Relaxed structures from a DFT study of N on C's site at the triple Shockley stacking fault (5,3) on (0001) in SiC (P63mc); 4H polytype

They can include metastable forms, forms that only their symmetry keeps from distorting, and reference structures, such as a clean host or a free molecule. Many lattices were held, and may come from another functional. Learned potentials proposed many of the starting structures, and made any amorphous part.

A periodic cell with the fault and a point defect at one site (143 C, 1 N and 144 Si atoms, charge +1), relaxed in r2SCAN:
288
Lattice="9.2277 -5.3276 0 0 10.6552 0 -1.538 -0.8879 30.1988" pbc="T T T"
Si 4.615 -2.664 0.009
Si 7.691 -2.664 0.009
Si 0.001 0 0.009
Si 3.077 0 0.009
Si 6.153 0 0.01
Si 1.539 2.664 0.009
Si 4.615 2.664 0.01
Si 7.691 2.664 0.009
Si 0.001 5.328 0.009
Si 3.077 5.328 0.01
Si 6.153 5.328 0.009
Si 1.539 7.992 0.009
C 4.615 -2.664 1.901
C 7.691 -2.664 1.902
C 0.001 0 1.902
C 3.077 0 1.901
C 6.153 0 1.902
C 1.539 2.664 1.901
C 4.615 2.664 1.902
C 7.691 2.664 1.901
C 0.001 5.328 1.901
C 3.077 5.328 1.902
C 6.153 5.328 1.901
C 1.539 7.992 1.902
Si 6.153 -3.552 2.526
Si 1.539 -0.888 2.525
Si 4.615 -0.888 2.526
Si 7.691 -0.888 2.525
Si 0.001 1.776 2.526
Si 3.077 1.776 2.526
Si 6.153 1.776 2.526
Si 1.539 4.44 2.526
Si 4.615 4.44 2.526
Si 7.691 4.44 2.525
Si 0.001 7.104 2.526
Si 3.077 7.104 2.526
C 6.153 -3.552 4.413
C 1.539 -0.888 4.413
C 4.615 -0.888 4.413
C 7.691 -0.888 4.413
C 0.001 1.776 4.413
C 3.077 1.776 4.413
C 6.153 1.776 4.413
C 1.539 4.439 4.414
C 4.615 4.439 4.413
C 7.691 4.439 4.413
C 0.001 7.103 4.413
C 3.077 7.103 4.413
Si 7.691 -4.44 5.042
Si 3.077 -1.776 5.042
Si 6.152 -1.776 5.042
Si 1.539 0.888 5.042
Si 4.615 0.888 5.042
Si 7.69 0.888 5.042
Si 0.001 3.552 5.043
Si 3.077 3.551 5.042
Si 6.153 3.552 5.043
Si 1.539 6.215 5.042
Si 4.615 6.215 5.042
Si 0.001 8.879 5.042
C 7.69 -4.44 6.938
C 3.076 -1.777 6.939
C 6.152 -1.776 6.938
C 1.538 0.887 6.938
C 4.614 0.887 6.938
C 7.69 0.887 6.938
C 0 3.551 6.939
C 3.076 3.551 6.938
C 6.152 3.551 6.939
C 1.538 6.215 6.938
C 4.614 6.215 6.938
C 0 8.879 6.938
Si 6.152 -3.552 7.557
Si 1.538 -0.889 7.558
Si 4.614 -0.889 7.558
Si 7.689 -0.888 7.558
Si 0 1.775 7.558
Si 3.076 1.775 7.558
Si 6.152 1.775 7.558
Si 1.538 4.439 7.558
Si 4.614 4.439 7.558
Si 7.691 4.439 7.558
Si 0 7.103 7.558
Si 3.076 7.102 7.558
C 6.152 -3.553 9.45
C 0 7.103 9.45
C 1.538 -0.889 9.451
C 4.614 -0.889 9.451
C 7.689 -0.888 9.452
C 0 1.775 9.451
C 3.076 1.775 9.451
C 6.152 1.775 9.451
C 1.538 4.439 9.451
C 4.614 4.439 9.451
C 7.691 4.44 9.451
C 3.076 7.101 9.451
Si 4.614 -2.665 10.07
Si 7.689 -2.664 10.07
Si 0.001 0 10.072
Si 3.076 -0.001 10.07
Si 6.151 0 10.072
Si 1.538 2.663 10.07
Si 4.614 2.663 10.07
Si 7.691 2.663 10.07
Si -0.001 5.327 10.071
Si 3.076 5.325 10.072
Si 6.152 5.327 10.07
Si 1.538 7.99 10.07
C 4.614 -2.666 11.965
C 7.689 -2.664 11.965
C 0.003 0.001 11.97
C 3.076 -0.001 11.967
C 6.149 0.001 11.97
C 1.538 2.663 11.967
C 4.614 2.663 11.967
C 7.691 2.664 11.965
C -0.001 5.327 11.965
C 3.076 5.324 11.97
C 6.153 5.327 11.965
C 1.538 7.99 11.965
Si 7.69 -4.439 12.585
Si 3.076 -1.779 12.583
Si 6.151 -1.777 12.585
Si 1.541 0.889 12.584
Si 4.611 0.889 12.584
Si 7.69 0.889 12.585
Si 3.076 3.547 12.584
Si -0.002 3.552 12.583
Si 6.154 3.552 12.583
Si 1.537 6.214 12.585
Si 4.615 6.214 12.585
Si 0.002 8.878 12.585
C 7.692 -4.439 14.479
C 3.077 -1.778 14.477
C 6.15 -1.776 14.479
C 1.544 0.891 14.496
C 4.608 0.891 14.496
C 7.689 0.888 14.479
C 3.076 3.544 14.496
C -0.001 3.552 14.477
C 6.154 3.552 14.477
C 1.538 6.213 14.479
C 4.615 6.213 14.479
C 0.002 8.88 14.479
Si 6.152 -3.552 15.1
Si 1.54 -0.894 15.097
Si 4.613 -0.894 15.097
Si 7.688 -0.887 15.1
Si -0.004 1.779 15.097
Si 3.076 1.775 15.075
Si 6.156 1.779 15.097
Si 1.533 4.441 15.097
Si 4.62 4.441 15.097
Si 7.692 4.44 15.1
Si 0 7.103 15.1
Si 3.076 7.101 15.1
C 6.153 -3.552 16.989
C 1.545 -0.871 16.987
C 4.608 -0.871 16.987
C 7.691 -0.889 16.989
C 0.019 1.773 16.987
N 3.076 1.775 16.99
C 6.134 1.772 16.987
C 1.551 4.425 16.987
C 4.602 4.425 16.987
C 7.69 4.439 16.989
C 0.001 7.103 16.989
C 3.077 7.104 16.989
Si 4.612 -2.663 17.627
Si 7.692 -2.662 17.627
Si -0.003 -0.003 17.628
Si 3.077 -0.022 17.631
Si 6.156 -0.003 17.627
Si 1.52 2.674 17.632
Si 4.633 2.674 17.631
Si 7.689 2.665 17.626
Si 0 5.325 17.627
Si 3.076 5.332 17.627
Si 6.153 5.325 17.627
Si 1.541 7.992 17.627
C 4.614 -2.661 19.512
C 7.693 -2.665 19.512
C -0.002 -0.002 19.512
C 3.077 0.012 19.5
C 6.155 -0.002 19.512
C 1.549 2.657 19.5
C 4.603 2.657 19.499
C 7.688 2.662 19.512
C 0.003 5.326 19.512
C 3.077 5.33 19.512
C 6.15 5.325 19.512
C 1.539 7.994 19.513
Si 6.152 -3.552 20.144
Si 1.533 -0.888 20.143
Si 4.62 -0.888 20.143
Si 7.693 -0.89 20.146
Si -0.002 1.771 20.143
Si 6.154 1.771 20.143
Si 1.541 4.444 20.143
Si 4.612 4.443 20.143
Si 7.688 4.438 20.146
Si 0.001 7.103 20.144
Si 3.077 7.106 20.146
Si 3.076 1.776 20.153
C 6.152 -3.552 22.023
C 1.54 -0.887 22.021
C 4.612 -0.887 22.021
C 7.69 -0.888 22.024
C 0.002 1.777 22.021
C 3.076 1.775 22.025
C 6.149 1.777 22.021
C 1.538 4.437 22.021
C 4.614 4.436 22.021
C 7.69 4.439 22.024
C 0 7.103 22.023
C 3.076 7.103 22.024
Si 7.69 -4.44 22.656
Si 3.076 -1.777 22.657
Si 6.152 -1.776 22.656
Si 1.537 0.887 22.658
Si 4.615 0.887 22.658
Si 7.69 0.888 22.656
Si 0 3.552 22.657
Si 3.076 3.552 22.658
Si 6.152 3.552 22.657
Si 1.538 6.215 22.656
Si 4.614 6.215 22.656
Si 0.001 8.879 22.656
C 7.691 -4.439 24.536
C 3.076 -1.776 24.537
C 6.152 -1.776 24.537
C 1.539 0.888 24.537
C 4.614 0.888 24.537
C 7.69 0.888 24.536
C 0 3.552 24.537
C 3.076 3.551 24.538
C 6.152 3.552 24.537
C 1.538 6.215 24.537
C 4.614 6.215 24.536
C 0.001 8.879 24.536
Si 4.614 -2.664 25.174
Si 7.69 -2.664 25.174
Si 0.001 0 25.174
Si 3.076 0 25.175
Si 6.152 0 25.174
Si 1.538 2.664 25.175
Si 4.615 2.664 25.175
Si 7.691 2.664 25.174
Si 0 5.328 25.174
Si 3.077 5.328 25.174
Si 6.153 5.328 25.174
Si 1.539 7.991 25.174
C 4.614 -2.664 27.062
C 7.69 -2.664 27.062
C 0.001 0 27.063
C 3.077 0 27.063
C 6.152 0 27.063
C 1.539 2.664 27.063
C 4.615 2.664 27.063
C 7.69 2.664 27.062
C 0 5.328 27.062
C 3.077 5.328 27.063
C 6.153 5.328 27.062
C 1.539 7.991 27.062
Si 7.69 -4.44 27.691
Si 3.076 -1.776 27.691
Si 6.152 -1.776 27.691
Si 1.539 0.888 27.691
Si 4.614 0.888 27.691
Si 7.69 0.888 27.691
Si 0.001 3.552 27.691
Si 3.077 3.552 27.691
Si 6.153 3.552 27.691
Si 1.538 6.216 27.691
Si 4.615 6.216 27.691
Si 0.001 8.879 27.691
C 7.691 -4.44 29.575
C 3.077 -1.776 29.575
C 6.153 -1.776 29.575
C 1.539 0.888 29.575
C 4.615 0.888 29.575
C 7.691 0.888 29.575
C 0.001 3.552 29.575
C 3.077 3.552 29.575
C 6.153 3.552 29.575
C 1.539 6.216 29.575
C 4.615 6.216 29.575
C 0.001 8.879 29.575

A periodic cell with the fault and a point defect at one site (143 C, 1 N and 144 Si atoms, charge +1), relaxed in r2SCAN:
288
Lattice="9.2277 -5.3276 0 0 10.6552 0 -1.538 -0.8879 30.1988" pbc="T T T"
Si 4.615 -2.664 0.008
Si 7.691 -2.664 0.008
Si 0.001 0 0.008
Si 3.077 0 0.008
Si 6.153 0 0.008
Si 1.539 2.664 0.008
Si 4.615 2.664 0.008
Si 7.691 2.664 0.008
Si 0.001 5.328 0.008
Si 3.077 5.328 0.008
Si 6.153 5.328 0.008
Si 1.539 7.991 0.008
C 4.615 -2.664 1.902
C 7.691 -2.664 1.902
C 0.002 0 1.902
C 3.077 0 1.902
C 6.153 0 1.903
C 1.539 2.664 1.902
C 4.615 2.664 1.902
C 7.691 2.664 1.902
C 0.001 5.328 1.902
C 3.077 5.328 1.903
C 6.153 5.328 1.903
C 1.539 7.992 1.902
Si 6.153 -3.552 2.524
Si 1.539 -0.888 2.524
Si 4.615 -0.888 2.524
Si 7.691 -0.888 2.524
Si 0.001 1.776 2.524
Si 3.077 1.776 2.524
Si 6.153 1.776 2.524
Si 1.539 4.44 2.524
Si 4.615 4.44 2.524
Si 7.691 4.44 2.524
Si 0.002 7.104 2.524
Si 3.077 7.104 2.524
C 6.153 -3.552 4.415
C 1.539 -0.888 4.414
C 4.615 -0.888 4.415
C 7.69 -0.888 4.415
C 0.001 1.776 4.415
C 3.077 1.776 4.414
C 6.153 1.776 4.415
C 1.539 4.439 4.414
C 4.615 4.439 4.415
C 7.691 4.44 4.414
C 0.001 7.104 4.415
C 3.077 7.103 4.415
Si 7.691 -4.44 5.041
Si 3.077 -1.776 5.041
Si 6.152 -1.776 5.042
Si 1.539 0.888 5.041
Si 4.615 0.888 5.041
Si 7.691 0.888 5.041
Si 0.001 3.552 5.041
Si 3.077 3.551 5.041
Si 6.153 3.552 5.042
Si 1.539 6.215 5.042
Si 4.615 6.215 5.041
Si 0.001 8.879 5.041
C 7.69 -4.44 6.94
C 3.075 -1.777 6.94
C 6.15 -1.776 6.94
C 1.537 0.887 6.94
C 4.613 0.888 6.94
C 7.689 0.887 6.938
C -0.001 3.551 6.94
C 3.076 3.551 6.94
C 6.153 3.552 6.94
C 1.538 6.213 6.94
C 4.613 6.215 6.938
C 0 8.878 6.94
Si 6.151 -3.552 7.557
Si 1.538 -0.889 7.557
Si 4.612 -0.888 7.558
Si 7.689 -0.888 7.557
Si -0.001 1.775 7.557
Si 3.076 1.775 7.556
Si 6.152 1.775 7.557
Si 1.538 4.437 7.558
Si 4.614 4.439 7.557
Si 7.691 4.44 7.558
Si 0 7.102 7.557
Si 3.076 7.102 7.557
C 6.15 -3.552 9.45
C 1.537 -0.889 9.453
C 4.61 -0.887 9.456
C 7.688 -0.888 9.45
C -0.001 1.775 9.453
C 3.075 1.775 9.453
C 6.152 1.776 9.45
C 1.537 4.436 9.456
C 4.614 4.439 9.45
C 7.692 4.44 9.456
C -0.001 7.101 9.45
C 3.075 7.101 9.45
Si 4.612 -2.665 10.071
Si 7.686 -2.663 10.069
Si 0.002 0.001 10.07
Si 3.072 0.001 10.07
Si 6.151 0.001 10.071
Si 1.537 2.659 10.07
Si 4.616 2.664 10.069
Si 7.69 2.662 10.071
Si -0.002 5.326 10.071
Si 3.076 5.326 10.071
Si 6.151 5.328 10.071
Si 1.537 7.988 10.069
C 4.611 -2.664 11.965
C 7.687 -2.664 11.964
C 0.006 0.003 11.982
C 3.069 0.003 11.983
C 6.149 0.001 11.965
C 1.537 2.655 11.982
C 4.615 2.664 11.964
C 7.691 2.664 11.965
C -0.001 5.324 11.965
C 3.076 5.325 11.965
C 6.153 5.328 11.965
C 1.537 7.989 11.964
Si 7.685 -4.436 12.584
Si 3.073 -1.783 12.584
Si 6.149 -1.775 12.586
Si 1.537 0.887 12.562
Si 4.617 0.892 12.584
Si 7.689 0.887 12.586
Si -0.006 3.552 12.584
Si 3.081 3.552 12.584
Si 6.154 3.552 12.587
Si 1.537 6.212 12.587
Si 4.613 6.215 12.586
Si 0.001 8.873 12.584
C 7.708 -4.444 14.474
C 3.069 -1.759 14.475
C 6.152 -1.777 14.476
N 1.537 0.887 14.479
C 4.596 0.884 14.475
C 7.69 0.888 14.476
C 0.012 3.537 14.475
C 3.064 3.537 14.474
C 6.152 3.551 14.477
C 1.538 6.215 14.477
C 4.614 6.215 14.476
C 0.006 8.896 14.475
Si 6.153 -3.551 15.108
Si 1.538 -0.911 15.114
Si 4.617 -0.891 15.11
Si 7.689 -0.89 15.108
Si -0.02 1.787 15.114
Si 3.095 1.786 15.113
Si 6.15 1.777 15.108
Si 1.538 4.444 15.11
Si 4.614 4.437 15.108
Si 7.686 4.437 15.111
Si 0.002 7.103 15.108
Si 3.074 7.103 15.108
C 6.154 -3.554 16.988
C 1.538 -0.874 16.976
C 4.615 -0.889 16.989
C 7.693 -0.889 16.988
C 0.013 1.768 16.976
C 3.063 1.768 16.976
C 6.15 1.774 16.988
C 1.538 4.441 16.989
C 4.611 4.438 16.988
C 7.689 4.439 16.989
C 0 7.106 16.988
C 3.077 7.106 16.988
Si 4.616 -2.665 17.628
Si 7.689 -2.664 17.622
Si -0.005 -0.004 17.629
Si 3.081 -0.004 17.629
Si 6.154 -0.002 17.627
Si 1.538 2.67 17.629
Si 4.615 2.664 17.622
Si 7.688 2.663 17.628
Si 0.001 5.329 17.627
Si 3.076 5.329 17.627
Si 6.15 5.326 17.628
Si 1.538 7.99 17.622
C 4.616 -2.664 19.512
C 7.694 -2.667 19.508
C 0.001 0 19.511
C 3.076 0 19.511
C 6.153 -0.002 19.512
C 1.538 2.663 19.51
C 4.61 2.661 19.507
C 7.689 2.663 19.512
C 0.001 5.329 19.512
C 3.076 5.329 19.512
C 6.151 5.326 19.512
C 1.538 7.996 19.507
Si 6.153 -3.554 20.143
Si 1.538 -0.887 20.145
Si 4.616 -0.889 20.144
Si 7.692 -0.889 20.142
Si 0.001 1.775 20.145
Si 3.075 1.775 20.144
Si 6.151 1.774 20.143
Si 1.538 4.441 20.144
Si 4.613 4.439 20.142
Si 7.689 4.438 20.144
Si 0 7.105 20.142
Si 3.077 7.104 20.142
C 6.153 -3.552 22.023
C 1.538 -0.888 22.024
C 4.614 -0.889 22.024
C 7.69 -0.889 22.023
C 0.001 1.775 22.024
C 3.076 1.775 22.023
C 6.151 1.775 22.023
C 1.538 4.439 22.024
C 4.614 4.438 22.023
C 7.69 4.439 22.024
C 0.001 7.103 22.023
C 3.076 7.103 22.023
Si 7.69 -4.441 22.656
Si 3.076 -1.777 22.656
Si 6.152 -1.777 22.655
Si 1.538 0.887 22.656
Si 4.614 0.887 22.656
Si 7.69 0.887 22.654
Si 0 3.551 22.656
Si 3.076 3.551 22.656
Si 6.152 3.551 22.656
Si 1.538 6.215 22.655
Si 4.614 6.215 22.654
Si 0 8.879 22.656
C 7.691 -4.44 24.538
C 3.077 -1.776 24.538
C 6.153 -1.776 24.538
C 1.539 0.887 24.538
C 4.614 0.888 24.538
C 7.691 0.887 24.537
C 0.001 3.551 24.538
C 3.077 3.551 24.538
C 6.152 3.551 24.538
C 1.539 6.215 24.538
C 4.615 6.215 24.537
C 0.001 8.879 24.538
Si 4.615 -2.664 25.173
Si 7.691 -2.664 25.173
Si 0.001 0 25.173
Si 3.077 0 25.173
Si 6.153 0 25.172
Si 1.539 2.663 25.173
Si 4.615 2.663 25.173
Si 7.691 2.663 25.173
Si 0.001 5.327 25.172
Si 3.077 5.327 25.172
Si 6.153 5.327 25.173
Si 1.539 7.991 25.173
C 4.615 -2.664 27.063
C 7.691 -2.664 27.063
C 0.001 0 27.063
C 3.077 0 27.063
C 6.153 0 27.063
C 1.539 2.664 27.063
C 4.615 2.664 27.063
C 7.691 2.664 27.063
C 0.001 5.328 27.063
C 3.077 5.328 27.063
C 6.153 5.328 27.063
C 1.539 7.991 27.063
Si 7.691 -4.44 27.69
Si 3.077 -1.776 27.69
Si 6.153 -1.776 27.69
Si 1.539 0.888 27.69
Si 4.615 0.888 27.69
Si 7.691 0.888 27.69
Si 0.001 3.552 27.69
Si 3.077 3.552 27.69
Si 6.153 3.552 27.69
Si 1.539 6.215 27.689
Si 4.615 6.215 27.69
Si 0.001 8.879 27.69
C 7.691 -4.44 29.576
C 3.077 -1.776 29.576
C 6.153 -1.776 29.576
C 1.539 0.888 29.576
C 4.615 0.888 29.576
C 7.691 0.888 29.576
C 0.001 3.552 29.576
C 3.077 3.552 29.576
C 6.153 3.552 29.576
C 1.539 6.215 29.576
C 4.615 6.215 29.576
C 0.001 8.879 29.576

A periodic cell with the fault and a point defect at one site (143 C, 1 N and 144 Si atoms, charge +1), relaxed in r2SCAN:
288
Lattice="9.2277 -5.3276 0 0 10.6552 0 -1.538 -0.8879 30.1988" pbc="T T T"
Si 4.615 -2.664 0.01
Si 7.691 -2.664 0.01
Si 0.001 -0.001 0.01
Si 3.077 0 0.01
Si 6.153 0 0.01
Si 1.539 2.663 0.01
Si 4.615 2.663 0.01
Si 7.691 2.663 0.01
Si 0.001 5.327 0.01
Si 3.077 5.327 0.01
Si 6.153 5.327 0.01
Si 1.539 7.991 0.01
C 4.615 -2.664 1.9
C 7.691 -2.664 1.9
C 0.001 0 1.9
C 3.077 0 1.9
C 6.153 0 1.9
C 1.539 2.663 1.9
C 4.615 2.663 1.9
C 7.691 2.663 1.9
C 0.001 5.327 1.9
C 3.077 5.327 1.9
C 6.153 5.327 1.9
C 1.539 7.991 1.9
Si 6.153 -3.552 2.526
Si 1.539 -0.888 2.526
Si 4.615 -0.888 2.526
Si 7.691 -0.889 2.526
Si 0.001 1.775 2.527
Si 3.077 1.775 2.526
Si 6.153 1.775 2.526
Si 1.539 4.439 2.526
Si 4.615 4.439 2.526
Si 7.691 4.439 2.526
Si 0.001 7.103 2.526
Si 3.077 7.103 2.526
C 6.153 -3.553 4.412
C 1.539 -0.889 4.412
C 4.615 -0.889 4.412
C 7.691 -0.889 4.412
C 0.001 1.775 4.412
C 3.077 1.775 4.412
C 6.153 1.775 4.412
C 1.539 4.439 4.412
C 4.615 4.439 4.412
C 7.691 4.439 4.412
C 0.001 7.102 4.412
C 3.077 7.102 4.412
Si 7.691 -4.441 5.043
Si 3.077 -1.777 5.043
Si 6.153 -1.777 5.043
Si 1.539 0.887 5.043
Si 4.615 0.887 5.043
Si 7.691 0.887 5.043
Si 0.001 3.551 5.043
Si 3.077 3.551 5.043
Si 6.153 3.551 5.043
Si 1.539 6.214 5.043
Si 4.615 6.214 5.043
Si 0.001 8.878 5.043
C 7.69 -4.441 6.938
C 3.076 -1.777 6.937
C 6.152 -1.777 6.937
C 1.538 0.887 6.937
C 4.614 0.887 6.937
C 7.69 0.887 6.937
C 0 3.55 6.937
C 3.076 3.55 6.937
C 6.152 3.55 6.937
C 1.538 6.214 6.937
C 4.614 6.214 6.937
C 0 8.878 6.937
Si 6.152 -3.553 7.56
Si 1.538 -0.889 7.559
Si 4.614 -0.889 7.559
Si 7.69 -0.889 7.559
Si 0 1.775 7.559
Si 3.076 1.775 7.56
Si 6.152 1.775 7.559
Si 1.538 4.438 7.559
Si 4.614 4.438 7.559
Si 7.69 4.438 7.559
Si 0 7.102 7.56
Si 3.076 7.102 7.559
C 4.614 -0.889 9.45
C 7.69 -0.889 9.45
C 6.152 1.775 9.45
C 4.614 4.439 9.45
C 3.076 7.102 9.45
C 6.151 -3.553 9.451
C 1.538 -0.889 9.45
C 0 1.775 9.45
C 3.076 1.775 9.451
C 1.538 4.438 9.45
C 7.69 4.439 9.45
C 0 7.102 9.451
Si 4.613 -2.665 10.073
Si 7.69 -2.665 10.072
Si 0 -0.001 10.072
Si 3.076 -0.001 10.072
Si 6.152 -0.001 10.072
Si 1.538 2.663 10.072
Si 4.615 2.663 10.072
Si 7.69 2.663 10.072
Si 0 5.326 10.072
Si 3.076 5.327 10.072
Si 6.152 5.327 10.072
Si 1.538 7.99 10.072
C 4.613 -2.664 11.967
C 7.69 -2.665 11.966
C 0 -0.001 11.966
C 3.076 -0.001 11.966
C 6.152 -0.001 11.964
C 1.538 2.662 11.966
C 4.615 2.663 11.966
C 7.69 2.663 11.966
C 0 5.325 11.966
C 3.076 5.326 11.965
C 6.152 5.327 11.966
C 1.538 7.99 11.966
Si 7.689 -4.441 12.585
Si 3.074 -1.776 12.587
Si 6.151 -1.776 12.585
Si 1.538 0.887 12.585
Si 4.615 0.887 12.585
Si 7.69 0.886 12.585
Si 0 3.549 12.587
Si 3.077 3.551 12.585
Si 6.153 3.552 12.587
Si 1.538 6.214 12.585
Si 4.613 6.215 12.585
Si 0 8.878 12.585
C 7.69 -4.44 14.483
C 3.073 -1.775 14.485
C 6.151 -1.776 14.479
C 1.538 0.887 14.483
C 4.615 0.888 14.479
C 7.69 0.886 14.479
C 0 3.548 14.485
C 3.077 3.551 14.479
C 6.155 3.553 14.486
C 1.538 6.213 14.479
C 4.613 6.215 14.479
C 0 8.879 14.483
Si 6.149 -3.551 15.097
Si 1.535 -0.887 15.099
Si 4.614 -0.887 15.099
Si 7.689 -0.889 15.099
Si 0 1.772 15.1
Si 3.079 1.777 15.098
Si 6.153 1.774 15.099
Si 1.539 4.438 15.099
Si 4.614 4.44 15.099
Si 7.693 4.441 15.099
Si 0 7.1 15.097
Si 3.075 7.102 15.099
C 6.15 -3.551 16.991
C 1.533 -0.885 17.012
C 4.613 -0.887 16.993
C 7.69 -0.891 16.993
C 0 1.768 17.012
C 3.079 1.777 16.991
C 6.155 1.776 16.993
C 1.539 4.437 16.993
C 4.616 4.441 16.993
C 7.697 4.443 17.012
C 0.001 7.101 16.991
C 3.074 7.104 16.993
Si 4.612 -2.663 17.618
Si 7.683 -2.663 17.617
Si 0.001 -0.001 17.596
Si 3.081 0.005 17.617
Si 6.152 -0.001 17.618
Si 1.545 2.665 17.617
Si 4.617 2.665 17.619
Si 7.693 2.657 17.617
Si 0.001 5.324 17.619
Si 3.076 5.327 17.618
Si 6.148 5.332 17.617
Si 1.536 7.984 17.617
C 4.612 -2.663 19.513
C 7.694 -2.683 19.511
N 0 -0.001 19.512
C 3.059 0.005 19.512
C 6.152 -0.001 19.512
C 1.534 2.645 19.512
C 4.616 2.664 19.513
C 7.704 2.676 19.512
C 0.001 5.325 19.513
C 3.076 5.327 19.512
C 6.17 5.333 19.511
C 1.525 8.003 19.511
Si 6.146 -3.549 20.147
Si 1.558 -0.9 20.146
Si 4.613 -0.889 20.143
Si 7.692 -0.89 20.143
Si 0 1.798 20.146
Si 3.082 1.779 20.147
Si 6.152 1.777 20.144
Si 1.537 4.438 20.143
Si 4.616 4.439 20.143
Si 7.67 4.428 20.146
Si 0 7.096 20.147
Si 3.076 7.104 20.143
C 6.15 -3.552 22.025
C 1.525 -0.881 22.01
C 4.612 -0.887 22.023
C 7.689 -0.892 22.023
C 0 1.76 22.009
C 3.078 1.776 22.025
C 6.155 1.776 22.023
C 1.539 4.436 22.023
C 4.616 4.441 22.023
C 7.702 4.446 22.01
C 0 7.1 22.025
C 3.073 7.103 22.023
Si 7.684 -4.437 22.659
Si 3.077 -1.777 22.652
Si 6.15 -1.776 22.658
Si 1.543 0.89 22.658
Si 4.616 0.888 22.658
Si 7.69 0.885 22.658
Si 0 3.552 22.653
Si 3.078 3.552 22.658
Si 6.151 3.55 22.653
Si 1.538 6.212 22.658
Si 4.612 6.216 22.658
Si 0 8.872 22.658
C 7.691 -4.441 24.534
C 3.072 -1.774 24.532
C 6.151 -1.776 24.536
C 1.538 0.887 24.534
C 4.615 0.888 24.537
C 7.69 0.886 24.537
C 0 3.546 24.532
C 3.077 3.551 24.537
C 6.157 3.554 24.532
C 1.538 6.213 24.537
C 4.613 6.216 24.537
C 0 8.879 24.534
Si 4.613 -2.663 25.173
Si 7.689 -2.664 25.174
Si 0 -0.001 25.174
Si 3.077 0.001 25.174
Si 6.152 -0.001 25.175
Si 1.54 2.663 25.174
Si 4.616 2.664 25.173
Si 7.691 2.662 25.174
Si 0.001 5.325 25.173
Si 3.076 5.327 25.175
Si 6.152 5.328 25.174
Si 1.538 7.99 25.174
C 4.613 -2.664 27.06
C 7.69 -2.665 27.06
C 0.001 -0.001 27.06
C 3.076 0 27.06
C 6.152 -0.001 27.062
C 1.539 2.663 27.06
C 4.616 2.664 27.06
C 7.691 2.663 27.06
C 0.001 5.325 27.06
C 3.077 5.327 27.062
C 6.153 5.327 27.06
C 1.538 7.991 27.06
Si 7.691 -4.44 27.692
Si 3.076 -1.776 27.691
Si 6.152 -1.776 27.691
Si 1.539 0.887 27.691
Si 4.615 0.888 27.691
Si 7.691 0.887 27.691
Si 0.001 3.55 27.691
Si 3.077 3.551 27.691
Si 6.153 3.552 27.692
Si 1.538 6.214 27.691
Si 4.614 6.215 27.691
Si 0.001 8.879 27.691
C 7.691 -4.44 29.573
C 3.077 -1.776 29.573
C 6.153 -1.777 29.573
C 1.539 0.887 29.573
C 4.615 0.888 29.573
C 7.691 0.887 29.573
C 0.001 3.551 29.573
C 3.077 3.551 29.573
C 6.153 3.551 29.573
C 1.539 6.215 29.573
C 4.615 6.215 29.573
C 0.001 8.879 29.573
